Relaxed structures: Pnnm Bi2O2S(021) on R-3m KHoS2(0001)

1 cell of Bi2O2S(021) on 4 of KHoS2(0001), with [100] along [11-20]; the film is strained by +3.3% and −2.3% in the plane and +0.1% along its normal. The learned potential PET-MAD placed the film on the substrate, for up to three pairs of terminations. DFT then relaxed up to 6 Å on each side of the interface, with the rest of the substrate held and the rest of the film rigid, and the same atoms of each slab alone.

The interface (28 Bi, 12 Ho, 12 K, 28 O and 38 S atoms), relaxed in r2SCAN+rVV10:
118
Lattice="-1.9998 3.4637 0 -11.9987 -6.9274 0 0 0 57.6" pbc="T T F"
K -10.023 -3.479 6.509
K -4.024 -0.015 6.509
S -11.996 -4.615 8.395
S -8.005 -4.621 8.36
S -5.997 -1.152 8.395
S -2.006 -1.157 8.36
Ho -7.986 -2.303 9.848
Ho -1.986 1.16 9.848
Ho -10.02 -5.784 9.89
Ho -4.02 -2.32 9.89
S -9.985 -3.454 11.369
S -6.014 -3.471 11.37
S -3.986 0.01 11.369
S -0.015 -0.007 11.37
K -11.999 -4.618 13.504
K -7.999 -4.618 13.504
K -5.999 -1.155 13.504
K -2 -1.155 13.504
S -9.999 -5.773 15.665
S -7.999 -2.309 15.665
S -4 -2.309 15.665
S -2 1.155 15.665
Ho -9.999 -3.464 17.14
Ho -5.999 -3.464 17.14
Ho -4 0 17.14
Ho 0 0 17.14
S -11.999 -4.618 18.615
S -7.999 -4.618 18.615
S -5.999 -1.155 18.615
S -2 -1.155 18.615
K -9.999 -5.773 20.776
K -7.999 -2.309 20.776
K -4 -2.309 20.776
K -2 1.155 20.776
S -8.047 -0.032 22.857
S -3.951 0.028 22.925
S -11.999 -6.887 22.999
S -10.042 -3.452 22.981
Ho -6.054 -1.201 24.315
Ho -2.002 -1.146 24.402
Ho -12.002 -4.564 24.482
Ho -8.008 -4.587 24.463
S -6.029 1.103 25.689
S -7.982 -2.273 25.86
S -10.062 -5.714 25.997
S -2.002 1.169 26.006
K -4.338 -0.282 27.642
K -9.9 -3.265 28.011
Bi -12.485 -6.053 28.539
O -12.154 -3.99 29.102
O -5.817 -0.82 29.742
S -2.865 1.302 29.713
Bi -7.618 -1.89 30.565
Bi -5.793 1.11 30.565
O -11.901 -6.104 30.893
S -8.685 -4.666 30.934
Bi -11.997 -3.671 31.217
O -5.783 -3.131 31.199
Bi -1.635 0.016 32.028
O -7.576 -1.853 32.74
O -1.742 2.085 32.739
S -4.754 0.156 32.773
Bi -5.736 -3.213 33.498
Bi -9.465 -3.16 33.715
O -7.532 -4.159 34.336
S -10.399 -5.657 34.4
O -1.656 -0.173 34.396
Bi -1.836 2.178 34.985
Bi -3.55 -1.126 35.282
S -6.435 -0.965 35.939
O -3.589 0.998 35.928
O -9.283 -2.884 35.958
Bi -7.328 -4.202 36.606
Bi -11.047 -4.04 36.905
O -9.213 -5.152 37.549
O -3.415 -1.212 37.568
S -0.297 0.27 37.558
Bi -3.592 1.164 38.215
Bi -5.306 -2.14 38.512
O -11.04 -3.898 39.188
S -8.192 -1.979 39.169
O -5.346 -0.016 39.158
Bi -9.085 -5.217 39.836
Bi -12.803 -5.055 40.135
O -10.97 -6.166 40.778
O -5.172 -2.226 40.798
S -2.054 -0.744 40.788
Bi -5.349 0.15 41.445
Bi -7.063 -3.155 41.741
O -12.797 -4.912 42.417
S -9.949 -2.993 42.399
O -7.103 -1.03 42.387
Bi -10.842 -6.231 43.065
Bi -2.561 0.859 43.365
O -6.929 -3.24 44.028
S -3.81 -1.758 44.018
O -0.728 -0.253 44.008
Bi -7.106 -0.864 44.674
Bi -8.82 -4.169 44.971
S -11.706 -4.008 45.629
O -8.86 -2.045 45.617
O -2.555 1.001 45.647
Bi -2.393 3.098 46.314
Bi -4.228 -0.114 46.565
O -8.724 -4.254 47.239
S -5.666 -2.642 47.321
O -2.472 -1.291 47.278
Bi -8.927 -1.873 47.892
Bi -10.7 -5.235 48.504
S -1.458 1.862 48.743
O -4.189 0.004 48.875
O -10.605 -3.049 48.955
Bi -2.308 -1.246 49.459
Bi -5.822 -1.329 49.712
S -7.471 -3.775 50.43
O -4.078 -2.286 50.36
O -10.376 -5.223 50.63
Bi -10.463 -2.642 51.063

The strained slab of Pnnm Bi2O2S(021) alone (28 Bi, 28 O and 14 S atoms), relaxed in r2SCAN+rVV10:
70
Lattice="-1.9998 3.4637 0 -11.9987 -6.9274 0 0 0 35.84" pbc="T T F"
Bi -12.378 -6.038 6.837
O -12.172 -3.926 7.257
O -5.885 -0.969 7.53
S -2.891 1.264 7.466
Bi -5.83 1.007 8.196
Bi -7.649 -1.978 8.457
O -11.95 -6.106 8.938
O -5.804 -3.194 9.033
S -8.789 -4.637 9.146
Bi -11.989 -3.626 9.364
Bi -1.791 -0.038 10.024
O -7.548 -1.871 10.627
S -4.788 0.237 10.561
O -1.861 2.065 10.671
Bi -5.69 -3.244 11.361
Bi -9.397 -3.209 11.619
S -10.555 -5.604 12.335
O -7.5 -4.132 12.274
O -1.704 -0.162 12.31
Bi -1.859 2.192 12.917
Bi -3.572 -1.112 13.214
O -9.306 -2.87 13.89
S -6.458 -0.951 13.872
O -3.612 1.012 13.86
Bi -7.351 -4.189 14.538
Bi -11.069 -4.027 14.838
O -9.236 -5.138 15.481
O -3.438 -1.198 15.501
S -0.32 0.284 15.491
Bi -3.615 1.178 16.147
Bi -5.329 -2.127 16.444
O -11.063 -3.885 17.12
S -8.215 -1.966 17.102
O -5.369 -0.002 17.09
Bi -9.108 -5.203 17.768
Bi -12.826 -5.041 18.067
O -10.993 -6.152 18.711
O -5.195 -2.212 18.731
S -2.076 -0.73 18.72
Bi -5.372 0.164 19.377
Bi -7.086 -3.141 19.674
O -12.819 -4.899 20.35
S -9.972 -2.98 20.331
O -7.126 -1.017 20.32
Bi -10.865 -6.217 20.998
Bi -2.584 0.872 21.297
O -0.751 -0.239 21.94
O -6.951 -3.227 21.96
S -3.833 -1.745 21.95
Bi -7.129 -0.851 22.607
Bi -8.842 -4.155 22.904
O -8.882 -2.031 23.549
S -11.728 -3.994 23.561
O -2.578 1.014 23.579
Bi -2.415 3.112 24.246
Bi -4.25 -0.1 24.497
O -8.747 -4.24 25.171
O -2.495 -1.277 25.21
S -5.689 -2.628 25.253
Bi -8.95 -1.859 25.825
Bi -10.723 -5.222 26.436
S -1.481 1.875 26.676
O -4.212 0.017 26.808
O -10.628 -3.036 26.887
Bi -2.331 -1.232 27.391
Bi -5.844 -1.315 27.644
O -4.101 -2.272 28.293
S -7.494 -3.762 28.362
O -10.399 -5.209 28.562
Bi -10.485 -2.628 28.995
